Relaxed structures from a DFT study of an O vacancy near the interface of amorphous Al2O3 on amorphous SiO2

They can include metastable forms and reference structures, such as a clean host or a free molecule. Learned potentials proposed many of the starting structures, and made any amorphous part.

A periodic cell (Al52O147Si35, charge +2), relaxed in HSE06:
234
Lattice="11 0 0 0 11 0 0 0 24.3453" pbc="T T T"
Al 5.327 0.977 0.049
Al 2.472 2.869 0.081
Al 2.392 8.287 0.082
Si 7.117 7.442 0.233
O 2.917 6.299 0.276
O 4.184 8.675 0.337
O 1.034 1.902 0.352
O 4.065 2.152 0.428
Si 8.884 5.174 0.37
Al 5.982 4.848 0.523
O 2.327 10.221 0.602
Al 0.846 0.157 0.741
Al 10.509 2.804 0.758
O 9.419 1.531 1.028
O 7.623 4.342 1.082
O 6.044 6.562 1.159
Al 9.849 7.736 1.251
O 8.091 8.297 1.264
Al 3.802 9.992 1.545
O 5.088 0.187 1.679
O 2.628 3.653 1.735
O 9.457 6.019 1.673
O 1.939 7.933 1.778
O 5.42 4.085 2.017
Al 2.452 6.268 2.037
Al 4.164 2.91 2.081
Al 8.413 1.215 2.335
O 10.885 3.524 2.339
O 0.612 10.814 2.522
O 10.562 8.451 2.636
O 7.418 10.819 2.714
Al 7.415 9.075 2.824
Al 7.079 4.104 2.873
Al 10.328 5.126 2.931
O 1.155 5.493 2.892
Al 5.455 6.793 2.892
Al 1.286 9.146 2.904
O 5.808 8.467 3.003
O 7.061 2.252 3.114
Al 1.504 3.71 3.118
O 3.1 9.796 3.139
Al 5.864 0.823 3.187
O 3.78 6.299 3.359
O 4.322 1.933 3.537
O 8.719 4.213 3.649
O 9.502 1.389 3.736
Al 0.173 0.88 3.835
O 6.451 5.627 3.819
O 1.44 2.057 3.891
O 8.409 8.453 4.11
O 10.127 6.215 4.288
O 2.754 3.971 4.444
Al 10.207 7.968 4.374
O 0.99 8.574 4.606
Al 8.94 2.743 4.743
Al 3.836 10.19 4.654
O 5.476 10.932 4.703
Al 2.976 2.14 4.806
Al 3.411 5.465 5.007
O 2.736 0.351 5.394
O 10.399 3.516 5.375
Al 9.216 5.21 5.421
O 10.972 0.114 5.489
Al 6.457 5.81 5.622
O 3.611 8.762 5.649
Al 7.949 8.245 5.824
O 7.795 3.989 5.932
O 4.946 4.828 5.961
O 8.057 6.436 6.006
Al 1.962 8.213 5.996
O 6.021 7.538 6.148
O 7.879 10.105 6.108
Al 6.386 0.146 6.23
O 8.585 1.594 6.166
O 2.366 6.472 6.164
O 9.824 8.207 6.181
Al 9.377 0.008 6.278
Al 1.43 0.074 6.538
O 3.35 2.504 6.53
O 6.117 1.922 6.745
O 10.305 5.489 6.825
Al 4.86 3.239 6.879
Al 4.762 8.466 6.931
Al 10.965 3.912 6.958
Al 7.663 2.741 7.153
O 5.599 9.989 7.224
O 1.652 9.484 7.352
O 1.558 4.161 7.593
Al 9.902 7.018 7.616
O 1.224 1.435 7.671
Al 1.974 5.864 7.922
O 9.82 0.048 8.007
Al 2.553 2.775 8.196
O 9.955 3.051 8.226
O 0.573 6.995 8.408
O 8.84 8.291 8.498
O 4.021 8.791 8.539
Al 10.73 1.46 8.63
O 4.474 3.295 8.609
O 3.544 5.955 8.569
O 7.375 3.439 8.79
O 8.744 5.857 8.765
Al 2.449 9.398 9.029
Al 5.685 9.668 8.996
Al 8.89 9.937 9.087
O 7.275 10.562 9.204
Al 8.973 4.204 9.311
Al 7.853 7.2 9.465
O 5.03 0.134 9.741
Al 5.804 3.698 9.73
O 6.282 8.031 9.652
O 1.943 2.727 9.89
O 2.441 10.873 9.991
O 1.669 5.465 10.209
Al 0.691 6.941 10.219
O 10.93 1.04 10.299
Al 3.668 5.538 10.257
O 1.921 8.251 10.344
O 5.542 5.298 10.371
Al 6.653 0.709 10.518
O 9.553 9.928 10.674
O 9.852 4.158 10.807
O 8.329 1.237 10.884
Al 1.704 1.265 10.899
O 5.966 2.457 11.001
O 10.28 7.292 11.104
Si 9.662 0.415 11.236
O 7.777 6.761 11.152
Al 5.894 7.025 11.246
Al 4.06 10.832 11.169
Al 1.503 3.986 11.29
O 4.035 6.98 11.256
O 3.319 4.2 11.635
Si 2.9 8.056 11.715
O 5.834 10.957 11.942
O 3.618 9.405 12.013
O 3.162 1.05 12.078
O 7.65 4.012 12.091
Si 9.074 7.095 12.146
O 0.982 2.371 12.208
Si 9.23 4.294 12.32
Si 6.475 3.031 12.511
O 10.194 0.6 12.737
O 0.911 4.926 12.653
O 1.916 7.385 12.775
O 6.07 7.853 12.784
O 9.313 5.747 12.99
O 5.355 3.956 13.212
Si 3.746 4.092 13.241
O 8.63 8.266 13.15
Si 10.807 2 13.322
O 9.732 3.171 13.325
O 6.882 1.766 13.429
Si 6.146 0.306 13.502
Si 1.632 5.986 13.598
Si 3.3 1.168 13.731
Si 7.134 8.47 13.817
O 3.192 2.759 13.985
O 3.114 5.374 13.993
O 6.983 10.091 14.094
O 4.714 0.558 14.198
O 2.171 0.282 14.438
O 0.689 6.385 14.81
O 0.172 1.761 14.855
O 7.052 7.788 15.27
Si 1.084 0.648 15.596
O 0.267 10.374 16.093
Si 10.971 6.524 16.237
O 10.354 8.007 16.426
O 9.779 5.449 16.457
O 1.847 1.308 16.822
Si 6.854 7.853 16.874
O 5.388 7.273 17.236
Si 10.692 9.366 17.227
O 1.115 6.272 17.329
O 7.064 9.422 17.34
O 8.107 1.2 17.597
O 7.792 6.739 17.574
O 1.669 3.716 17.696
Si 8.822 5.52 17.774
O 3.183 8.276 17.913
O 8.175 4.016 17.966
O 9.44 10.017 17.985
Si 7.951 10.602 18.077
Si 1.863 2.195 18.151
Si 1.845 5.209 18.273
O 3.406 5.643 18.251
Si 4.199 7.067 18.277
O 0.717 9.036 18.414
Si 7.989 2.523 18.595
O 3.292 1.998 18.881
O 9.732 6.035 19.019
Si 2.204 8.983 18.975
O 0.749 1.64 19.215
O 2.676 10.481 19.236
O 6.519 2.298 19.269
O 7.307 10.783 19.568
O 1.109 5.2 19.726
O 9.048 2.4 19.845
O 4.68 7.201 19.838
Si 3.342 0.76 19.925
O 4.845 0.4 20.245
Si 6.343 0.952 20.17
Si 10.661 5.684 20.295
O 2.309 8.11 20.342
Si 0.801 1.326 20.818
Si 3.631 7.488 21.038
O 9.722 4.644 21.092
O 2.385 1.161 21.2
Si 9.588 3.074 21.223
O 10.981 0.043 21.339
O 10.987 6.756 21.426
O 0.082 2.548 21.583
O 6.622 1.321 21.698
O 3.312 6.199 21.949
O 4.307 8.575 22.023
O 9.912 8.891 22.156
O 8.608 2.751 22.472
Si 10.996 7.788 22.64
Si 10.091 10.431 22.555
O 8.651 0.13 22.727
Si 7.737 1.443 22.837
O 1.497 8.266 22.987
O 2.432 4.079 23.255
Si 3.394 5.354 23.308
Si 5.022 9.133 23.31
O 5.026 10.702 23.326
O 6.469 8.42 23.523
O 4.926 4.884 23.568
O 7.954 6.237 23.863
O 10.771 10.425 24.012
O 10.455 7.268 24.086
O 6.907 1.626 24.226
O 10.003 4.208 24.197

A periodic cell (Al52O147Si35, charge +1, net moment 1 μB), relaxed in HSE06:
234
Lattice="11 0 0 0 11 0 0 0 24.3453" pbc="T T T"
Al 2.539 2.861 0.05
Al 2.141 8.961 0.032
Al 5.451 1.072 0.082
O 0.991 2.037 0.197
Si 7.096 7.548 0.249
O 3.987 8.962 0.273
O 4.181 2.234 0.393
Si 8.844 5.3 0.382
O 3.164 6.128 0.402
Al 5.932 4.927 0.568
Al 10.56 2.95 0.744
O 2.238 10.64 0.707
Al 0.55 0.433 0.886
O 9.72 1.453 1.119
O 7.603 4.462 1.096
O 6.031 6.653 1.15
Al 9.881 7.861 1.212
O 8.115 8.411 1.231
O 1.871 8.184 1.629
Al 3.761 10.236 1.587
O 5.141 0.326 1.724
O 9.464 6.147 1.654
O 2.604 3.448 1.751
Al 2.469 6.53 1.924
O 5.41 4.126 2.04
Al 4.196 2.902 2.116
O 10.916 3.613 2.348
Al 8.519 1.294 2.37
O 10.556 8.605 2.607
O 0.568 0.018 2.659
O 1.233 5.593 2.723
O 7.497 10.92 2.723
Al 7.46 9.173 2.823
Al 7.076 4.237 2.905
Al 10.402 5.252 2.852
Al 5.448 6.949 2.878
O 5.837 8.612 2.907
Al 1.262 9.34 2.905
O 7.15 2.357 3.12
Al 1.572 3.806 3.112
O 3.075 9.97 3.172
Al 5.934 0.911 3.273
O 3.733 6.592 3.279
O 4.389 2.013 3.63
O 8.737 4.393 3.657
O 6.431 5.751 3.749
O 9.503 1.569 3.802
Al 0.177 1.107 3.99
O 1.467 2.261 4.12
O 8.429 8.49 4.096
O 10.305 6.33 4.219
O 2.838 4.17 4.36
Al 10.228 8.086 4.361
O 0.984 8.748 4.584
Al 3.842 10.34 4.704
O 5.533 10.919 4.714
Al 8.716 2.87 4.783
Al 3.332 5.747 4.857
Al 3.106 2.403 4.985
Al 9.392 5.325 5.323
O 10.203 3.616 5.449
O 2.835 0.539 5.539
O 10.953 0.28 5.589
Al 6.508 5.758 5.571
O 3.613 8.823 5.601
O 7.352 3.966 5.741
Al 7.972 8.246 5.821
O 4.749 5.378 5.869
O 8.136 6.386 5.94
Al 1.937 8.345 5.977
O 2.225 6.596 6.106
O 6.167 7.593 6.063
O 7.957 10.133 6.132
O 8.462 1.766 6.21
O 9.857 8.197 6.167
Al 6.39 0.04 6.32
Al 9.315 0.23 6.357
Al 1.451 0.167 6.571
O 3.452 2.957 6.677
O 10.437 5.578 6.775
Al 4.792 8.376 6.836
Al 10.876 3.927 7.015
O 6.02 1.531 7.056
Al 7.162 2.781 7.069
O 5.661 9.805 7.247
O 1.643 9.549 7.339
Al 4.414 4.375 7.356
O 1.465 4.169 7.638
Al 9.927 7.034 7.604
O 1.27 1.455 7.742
Al 1.857 5.883 7.797
O 9.799 0.116 8.074
Al 2.494 2.793 8.275
O 10.05 3.063 8.328
O 3.544 5.72 8.312
O 0.583 7.023 8.439
O 3.966 8.626 8.445
O 8.853 8.242 8.495
Al 10.777 1.489 8.739
O 8.794 5.784 8.728
O 7.399 3.339 8.81
O 4.113 3.458 9.047
Al 2.454 9.347 9
Al 5.684 9.508 8.988
Al 8.911 9.897 9.088
Al 8.952 4.12 9.312
O 7.266 10.381 9.28
Al 7.864 7.109 9.419
O 6.256 7.861 9.603
Al 5.817 3.576 9.678
O 5.001 10.967 9.722
O 1.738 2.65 9.933
O 2.42 10.799 10.009
Al 3.686 5.238 10.145
O 1.732 5.391 10.162
Al 0.722 6.863 10.231
O 1.938 8.18 10.317
O 10.904 0.93 10.382
O 5.575 5.175 10.355
Al 6.63 0.581 10.492
O 9.571 9.812 10.686
O 9.817 4.082 10.838
O 8.292 1.089 10.95
Al 1.659 1.173 10.954
O 5.96 2.336 10.972
O 7.804 6.668 11.108
O 4.018 6.791 11.105
O 10.326 7.18 11.15
Al 5.884 6.857 11.184
Al 4.034 10.722 11.15
Si 9.636 0.287 11.288
Al 1.44 3.909 11.287
Si 2.955 7.905 11.63
O 3.252 4.051 11.661
O 3.698 9.239 11.945
O 5.785 10.877 11.933
O 3.131 0.92 12.1
O 7.616 3.905 12.118
Si 9.073 6.991 12.132
O 0.962 2.28 12.283
Si 9.19 4.2 12.342
Si 6.442 2.905 12.485
O 0.866 4.885 12.626
O 1.984 7.28 12.734
O 10.157 0.496 12.799
O 6.053 7.672 12.75
O 9.263 5.655 13.012
O 8.605 8.165 13.129
O 5.317 3.827 13.189
Si 3.71 3.958 13.24
O 6.835 1.657 13.44
Si 10.769 1.907 13.359
O 9.701 3.086 13.358
Si 6.108 0.194 13.487
Si 1.643 5.909 13.566
Si 3.281 1.048 13.745
Si 7.099 8.34 13.774
O 3.184 2.633 14.024
O 3.086 5.242 14.002
O 6.936 9.959 14.054
O 4.684 0.418 14.216
O 2.135 0.176 14.448
O 0.724 6.357 14.787
O 0.146 1.694 14.901
O 7.028 7.698 15.255
Si 1.079 0.587 15.611
O 0.258 10.329 16.136
Si 0.052 6.46 16.233
O 9.864 5.381 16.462
O 10.432 7.934 16.477
O 1.892 1.245 16.813
Si 6.894 7.786 16.86
O 1.212 6.185 17.305
O 5.45 7.202 17.294
Si 10.738 9.303 17.268
O 7.119 9.361 17.326
O 7.859 6.679 17.538
O 8.191 1.13 17.611
O 1.728 3.64 17.748
Si 8.895 5.473 17.765
O 3.225 8.19 17.915
O 8.265 3.962 17.968
O 9.479 9.915 18.048
Si 8.002 10.531 18.086
Si 1.933 2.108 18.155
Si 1.912 5.144 18.296
O 3.475 5.575 18.319
Si 4.256 7.008 18.33
O 0.791 9.032 18.443
Si 8.087 2.467 18.595
O 3.374 1.924 18.869
O 9.787 6.018 19.014
Si 2.281 8.934 18.98
O 0.843 1.501 19.219
O 2.837 10.405 19.238
O 6.62 2.258 19.279
O 7.357 10.724 19.574
O 1.149 5.17 19.733
O 9.153 2.349 19.842
Si 3.443 0.706 19.934
O 4.728 7.199 19.885
Si 6.447 0.924 20.196
O 4.944 0.412 20.315
Si 10.706 5.66 20.297
O 2.347 8.068 20.348
Si 0.909 1.307 20.842
O 9.743 4.623 21.08
Si 3.684 7.527 21.089
O 2.484 1.095 21.207
Si 9.715 3.045 21.201
O 0.041 6.725 21.436
O 0.051 0.109 21.492
O 0.255 2.626 21.481
O 6.801 1.305 21.705
O 3.391 6.279 22.042
O 4.321 8.725 21.975
O 9.976 8.892 22.126
O 8.843 2.632 22.499
Si 0.057 7.787 22.619
Si 10.172 10.39 22.646
O 8.729 0.049 22.886
Si 7.875 1.404 22.877
O 1.538 8.372 22.915
O 2.556 4.078 23.221
Si 4.966 9.278 23.308
O 5.1 10.846 23.311
Si 3.522 5.351 23.352
O 5.079 4.875 23.473
O 6.373 8.518 23.585
O 7.972 6.383 23.856
O 10.54 7.315 24.081
O 10.873 10.287 24.116
O 9.934 4.298 24.206
O 7.077 1.64 24.275

A periodic cell (Al52O147Si35), relaxed in HSE06:
234
Lattice="11 0 0 0 11 0 0 0 24.3453" pbc="T T T"
Al 2.131 9.014 0.018
O 4.146 2.35 0.129
Al 2.475 2.893 0.08
O 0.906 2.073 0.194
Si 7.057 7.513 0.236
O 3.969 9.109 0.272
Si 8.802 5.291 0.406
O 3.136 6.199 0.421
Al 5.827 4.84 0.555
O 2.138 10.7 0.668
Al 10.495 2.952 0.81
Al 0.431 0.47 0.894
O 7.531 4.497 1.073
O 5.968 6.603 1.087
O 9.691 1.445 1.24
Al 9.832 7.819 1.178
O 8.074 8.395 1.208
Al 3.685 10.439 1.542
O 1.821 8.213 1.581
O 4.925 0.696 1.706
O 9.469 6.122 1.668
O 2.64 3.186 1.855
Al 2.353 6.548 1.912
O 5.335 4.023 2.012
Al 4.294 2.585 2.079
O 10.867 3.571 2.425
Al 8.542 1.321 2.56
O 10.521 8.555 2.565
O 0.486 0 2.657
O 1.181 5.547 2.728
Al 5.331 6.945 2.757
O 5.812 8.58 2.819
Al 7.417 9.194 2.791
O 7.481 10.936 2.814
O 7.149 2.411 2.889
Al 7.065 4.216 2.879
Al 1.212 9.347 2.856
Al 10.266 5.182 2.982
Al 1.548 3.727 3.129
O 2.998 10.06 3.111
O 3.624 6.637 3.243
O 8.639 4.52 3.665
O 6.263 5.764 3.719
Al 6.157 1.175 3.765
O 4.49 2.085 3.838
O 8.421 8.412 4.025
Al 0.176 1.034 4.072
O 9.476 1.457 4.064
O 1.491 2.169 4.167
Al 10.238 7.966 4.262
O 2.716 4.18 4.432
O 10.251 6.223 4.409
O 0.999 8.59 4.472
Al 3.803 10.422 4.607
O 5.505 10.715 4.65
Al 3.16 5.793 4.789
Al 3.117 2.462 5.04
O 7.099 1.459 5.359
Al 9.12 5.069 5.386
Al 6.197 6.136 5.46
O 3.567 8.919 5.546
O 0.196 10.941 5.529
O 2.973 0.609 5.626
Al 8.772 2.299 5.57
O 10.249 3.484 5.58
Al 7.914 8.182 5.701
O 4.571 5.565 5.826
O 7.908 6.378 5.883
Al 1.929 8.384 5.91
O 6.079 7.871 5.981
Al 6.629 10.937 6.032
O 2.118 6.638 6.094
O 9.921 8.344 6.13
O 7.928 3.811 6.193
O 8.038 9.912 6.161
Al 9.697 10.462 6.476
Al 1.583 0.199 6.601
O 3.499 3.038 6.752
Al 4.782 8.742 6.778
O 9.357 1.201 6.869
O 10.075 5.563 6.972
Al 10.729 3.958 7.174
O 1.721 9.536 7.325
O 5.698 10.159 7.266
Al 4.487 4.511 7.366
Al 10.119 7.195 7.489
Al 7.044 4.236 7.617
O 1.2 1.48 7.724
O 1.381 4.249 7.655
Al 1.903 5.915 7.76
O 10.126 10.38 8.212
Al 2.419 2.875 8.267
O 3.552 5.802 8.333
Al 10.455 1.267 8.375
O 0.642 7.044 8.417
O 4.066 8.805 8.428
O 9.993 3.039 8.512
O 8.903 7.907 8.601
O 8.087 5.255 8.746
O 7.138 3.043 9.049
Al 2.484 9.392 8.977
Al 5.757 9.575 8.991
O 4.094 3.558 9.114
Al 8.975 9.578 9.28
Al 7.708 6.845 9.355
O 7.372 10.269 9.382
Al 8.757 3.739 9.553
O 6.236 7.832 9.565
O 5.117 0.091 9.726
O 2.479 10.864 9.939
O 1.822 2.735 9.955
Al 5.661 3.503 9.953
Al 3.685 5.281 10.15
O 10.854 0.951 10.196
O 1.762 5.43 10.208
Al 0.752 6.884 10.232
O 1.951 8.228 10.29
Al 6.708 0.593 10.533
O 5.566 5.181 10.471
Al 1.589 1.219 10.814
O 8.335 1.224 10.857
O 9.534 9.824 10.887
O 9.663 4.116 10.969
O 7.812 6.684 11.096
O 4.021 6.852 11.082
O 10.345 7.192 11.142
Al 4.057 10.816 11.104
Si 9.664 0.377 11.22
Al 5.873 6.882 11.209
O 5.873 2.33 11.256
Al 1.502 3.931 11.318
Si 2.973 7.968 11.607
O 3.298 4.101 11.745
O 3.728 9.307 11.87
O 5.857 10.856 11.954
O 3.086 0.957 12.05
Si 9.07 7.041 12.114
O 0.922 2.326 12.214
O 7.55 3.933 12.397
Si 9.128 4.267 12.487
O 0.886 4.932 12.631
O 10.13 0.622 12.742
Si 6.398 2.899 12.732
O 2.027 7.333 12.73
O 6.035 7.659 12.781
O 9.254 5.752 13.067
O 8.574 8.211 13.112
Si 10.775 1.987 13.345
Si 3.669 3.97 13.341
Si 6.085 0.165 13.527
O 9.744 3.191 13.484
O 5.267 3.797 13.452
O 6.85 1.609 13.601
Si 1.647 5.968 13.567
Si 3.217 1.048 13.691
Si 7.085 8.326 13.801
O 3.07 2.621 14.033
O 3.048 5.269 14.083
O 6.86 9.921 14.142
O 4.625 0.428 14.165
O 2.095 0.133 14.388
O 0.71 6.459 14.759
O 0.176 1.715 14.872
O 7.04 7.649 15.27
Si 1.081 0.586 15.571
O 0.22 10.367 16.127
Si 0.063 6.489 16.219
O 9.866 5.419 16.422
O 10.452 7.956 16.511
O 1.94 1.241 16.747
Si 6.901 7.777 16.875
O 1.231 6.148 17.262
O 5.464 7.191 17.333
Si 10.74 9.34 17.276
O 7.126 9.361 17.307
O 8.222 1.13 17.559
O 7.879 6.693 17.564
Si 8.918 5.481 17.741
O 1.658 3.608 17.757
O 8.282 3.971 17.891
O 3.183 8.089 17.881
Si 1.908 2.068 18.114
O 9.474 9.915 18.069
Si 8.001 10.543 18.062
Si 1.914 5.115 18.276
O 3.491 5.506 18.289
Si 4.247 6.954 18.338
O 0.821 9.111 18.431
Si 8.1 2.482 18.525
O 3.333 1.941 18.868
Si 2.319 8.941 18.93
O 9.82 5.992 18.994
O 0.819 1.365 19.119
O 6.607 2.284 19.148
O 3.001 10.377 19.06
O 7.329 10.765 19.53
O 1.186 5.209 19.724
O 9.152 2.39 19.78
Si 3.446 0.677 19.875
O 4.672 7.177 19.901
Si 6.439 0.994 20.129
O 4.944 0.484 20.319
Si 10.736 5.674 20.294
O 2.343 8.159 20.342
Si 0.866 1.223 20.755
O 2.422 0.919 21.125
Si 9.777 3.038 21.143
O 9.796 4.623 21.082
Si 3.644 7.567 21.109
O 0.335 2.63 21.311
O 10.907 0.135 21.443
O 0.05 6.771 21.405
O 6.836 1.474 21.587
O 4.3 8.763 21.983
O 3.296 6.331 22.056
O 9.923 8.893 22.118
O 8.982 2.555 22.455
Si 0.04 7.823 22.608
Si 10.061 10.403 22.625
O 8.588 0.015 22.827
Si 7.861 1.449 22.807
O 1.504 8.455 22.894
O 2.396 4.184 23.316
Si 4.977 9.319 23.308
O 5.231 10.87 23.286
O 4.993 4.917 23.439
Si 3.439 5.399 23.374
O 6.332 8.474 23.565
O 7.998 6.401 23.849
O 7.042 1.785 24.148
O 10.554 7.318 24.062
O 10.761 10.354 24.085
O 9.868 4.265 24.232
Al 5.431 1.198 24.331

A periodic cell (Al52O147Si35), relaxed in HSE06:
234
Lattice="11 0 0 0 11 0 0 0 24.3453" pbc="T T T"
Al 2.619 2.869 0.05
Al 1.981 9.142 0.011
Al 5.476 1.018 0.139
O 1.055 2.078 0.195
Si 7.076 7.535 0.285
O 3.901 8.969 0.281
O 4.273 2.26 0.428
Si 8.823 5.263 0.371
O 3.086 6.131 0.363
Al 5.931 4.923 0.597
Al 10.599 2.965 0.694
O 2.303 10.773 0.739
Al 0.586 0.493 0.929
O 9.783 1.43 0.989
O 7.598 4.423 1.099
O 6.029 6.631 1.187
Al 9.863 7.789 1.245
O 8.113 8.367 1.264
O 1.792 8.266 1.592
Al 3.74 10.213 1.629
O 2.676 3.549 1.706
O 9.456 6.077 1.653
O 5.143 0.272 1.753
Al 2.4 6.598 1.87
Al 4.234 2.934 2.147
O 5.408 4.197 2.097
Al 8.524 1.27 2.232
O 10.95 3.649 2.283
O 10.503 8.543 2.638
O 0.54 0.003 2.664
O 7.533 10.881 2.651
O 1.2 5.657 2.778
O 7.111 2.313 2.932
Al 7.093 4.168 2.934
Al 10.362 5.211 2.907
Al 5.427 6.893 2.906
O 5.855 8.548 2.948
Al 7.462 9.154 2.867
Al 1.203 9.349 2.941
Al 1.597 3.81 3.05
O 3.672 6.633 3.21
O 3.061 9.973 3.217
Al 5.988 0.892 3.262
O 9.585 1.599 3.56
O 4.436 2.049 3.649
O 8.757 4.25 3.716
O 1.618 2.19 3.907
O 6.416 5.71 3.861
Al 0.202 1.184 4.023
O 8.411 8.542 4.193
O 10.078 6.248 4.258
O 2.774 4.2 4.353
Al 10.188 8 4.387
O 0.931 8.686 4.575
Al 3.879 10.418 4.718
O 5.599 10.951 4.722
Al 3.119 5.838 4.765
Al 8.901 2.584 4.889
Al 3.12 2.438 4.964
Al 9.019 5.229 5.331
O 0.013 0.149 5.529
O 10.555 2.86 5.507
O 2.864 0.605 5.567
O 8.233 1.103 5.629
O 3.535 8.904 5.613
Al 6.216 6.032 5.679
O 4.5 5.638 5.807
Al 7.95 8.226 5.913
O 8.053 3.762 5.985
Al 1.871 8.381 5.99
O 7.926 6.389 6.051
O 2.047 6.624 6.062
O 6.08 7.789 6.08
O 9.866 8.048 6.184
Al 6.632 0.255 6.312
Al 9.374 10.957 6.278
O 7.987 9.893 6.512
Al 1.473 0.197 6.57
O 10.242 5.325 6.64
O 3.451 3.04 6.658
Al 4.761 8.645 6.825
Al 10.851 3.742 6.948
O 6.193 1.745 7.068
Al 6.813 3.324 7.17
O 5.594 10.1 7.22
Al 4.452 4.491 7.267
O 1.618 9.571 7.364
O 1.399 4.158 7.642
Al 9.868 6.842 7.565
Al 1.826 5.851 7.716
O 1.296 1.465 7.761
O 9.839 0.084 8.006
Al 2.519 2.853 8.267
O 10.002 3.001 8.345
O 3.493 5.763 8.287
O 0.506 6.87 8.391
O 8.891 8.176 8.5
O 3.999 8.755 8.459
Al 10.761 1.45 8.691
O 8.796 5.755 8.733
Al 5.702 9.632 8.945
O 4.145 3.545 9.045
O 7.313 3.457 8.951
Al 2.452 9.397 9.003
Al 8.891 9.865 8.984
Al 8.938 4.085 9.314
O 7.282 10.426 9.296
Al 7.859 7.104 9.41
O 6.268 7.922 9.579
O 5.025 0.058 9.759
Al 5.772 3.617 9.825
O 1.809 2.684 9.953
O 2.435 10.828 10.023
Al 3.666 5.293 10.113
O 1.744 5.402 10.216
Al 0.689 6.837 10.178
O 1.889 8.189 10.261
O 10.918 0.954 10.352
O 5.54 5.243 10.404
Al 6.648 0.617 10.519
O 9.565 9.839 10.599
Al 1.67 1.202 10.935
O 9.779 4.09 10.853
O 8.299 1.133 10.972
O 5.932 2.359 11.086
O 7.79 6.681 11.104
O 3.988 6.862 11.06
O 10.329 7.181 11.145
Si 9.641 0.296 11.234
Al 5.857 6.929 11.151
Al 4.045 10.753 11.162
Al 1.488 3.917 11.309
Si 2.903 7.938 11.594
O 3.287 4.077 11.705
O 3.633 9.274 11.935
O 5.806 10.873 11.963
O 3.148 0.955 12.11
Si 9.068 6.997 12.113
O 7.597 3.931 12.218
O 0.968 2.278 12.281
Si 9.182 4.21 12.359
Si 6.441 2.917 12.584
O 0.877 4.865 12.657
O 1.964 7.292 12.717
O 6.031 7.721 12.729
O 10.166 0.485 12.755
O 9.272 5.675 13.015
O 8.597 8.18 13.108
Si 10.762 1.894 13.333
O 5.316 3.827 13.306
Si 3.71 3.982 13.286
O 9.711 3.087 13.363
Si 6.113 0.195 13.516
O 6.853 1.652 13.51
Si 1.64 5.926 13.561
Si 3.284 1.074 13.75
Si 7.093 8.348 13.754
O 3.081 5.275 14.036
O 3.161 2.652 14.058
O 6.927 9.954 14.099
O 4.685 0.44 14.233
O 2.152 0.184 14.457
O 0.713 6.381 14.781
O 0.119 1.656 14.882
O 7.029 7.653 15.218
Si 1.073 0.577 15.598
O 0.291 10.288 16.112
Si 0.045 6.455 16.226
O 9.878 5.353 16.473
O 10.401 7.916 16.487
O 1.839 1.25 16.824
Si 6.903 7.762 16.819
O 1.217 6.208 17.294
O 5.449 7.231 17.28
O 7.158 9.338 17.259
Si 10.749 9.289 17.253
O 7.843 6.639 17.511
O 8.164 1.123 17.596
O 1.815 3.674 17.711
Si 8.894 5.452 17.764
O 3.262 8.282 17.939
O 8.264 3.941 17.993
O 9.502 9.939 18.02
Si 8.01 10.51 18.038
Si 1.97 2.141 18.137
Si 1.932 5.175 18.282
O 3.478 5.646 18.33
Si 4.27 7.072 18.338
O 0.793 9.013 18.436
Si 8.097 2.437 18.61
O 3.426 1.903 18.806
O 9.778 6.029 19.007
Si 2.273 8.96 19.011
O 0.887 1.625 19.252
O 2.751 10.445 19.338
O 6.668 2.212 19.368
O 7.353 10.646 19.519
O 1.142 5.155 19.705
O 9.199 2.296 19.818
Si 3.467 0.744 19.936
O 4.754 7.25 19.887
Si 6.483 0.828 20.211
O 4.957 0.381 20.293
Si 10.703 5.644 20.28
O 2.35 8.05 20.346
Si 0.972 1.359 20.861
O 9.742 4.588 21.028
Si 3.695 7.534 21.098
O 2.562 1.249 21.207
Si 9.677 3.018 21.197
O 0.249 0.039 21.443
O 0.028 6.682 21.446
O 0.183 2.559 21.58
O 6.883 1.027 21.736
O 3.416 6.252 22.003
O 4.32 8.725 21.99
O 10.052 8.897 22.126
O 8.691 2.681 22.429
Si 0.082 7.744 22.632
Si 10.363 10.38 22.623
O 8.988 0.13 22.924
Si 7.935 1.336 22.891
O 1.569 8.303 22.924
O 2.611 4.044 23.175
Si 3.519 5.357 23.343
O 5.059 10.842 23.335
Si 4.91 9.271 23.356
O 5.083 4.911 23.5
O 6.329 8.519 23.65
O 7.945 6.368 23.873
O 9.903 4.275 24.145
O 10.517 7.307 24.086
O 0.142 10.249 24.075
O 7.137 1.511 24.294
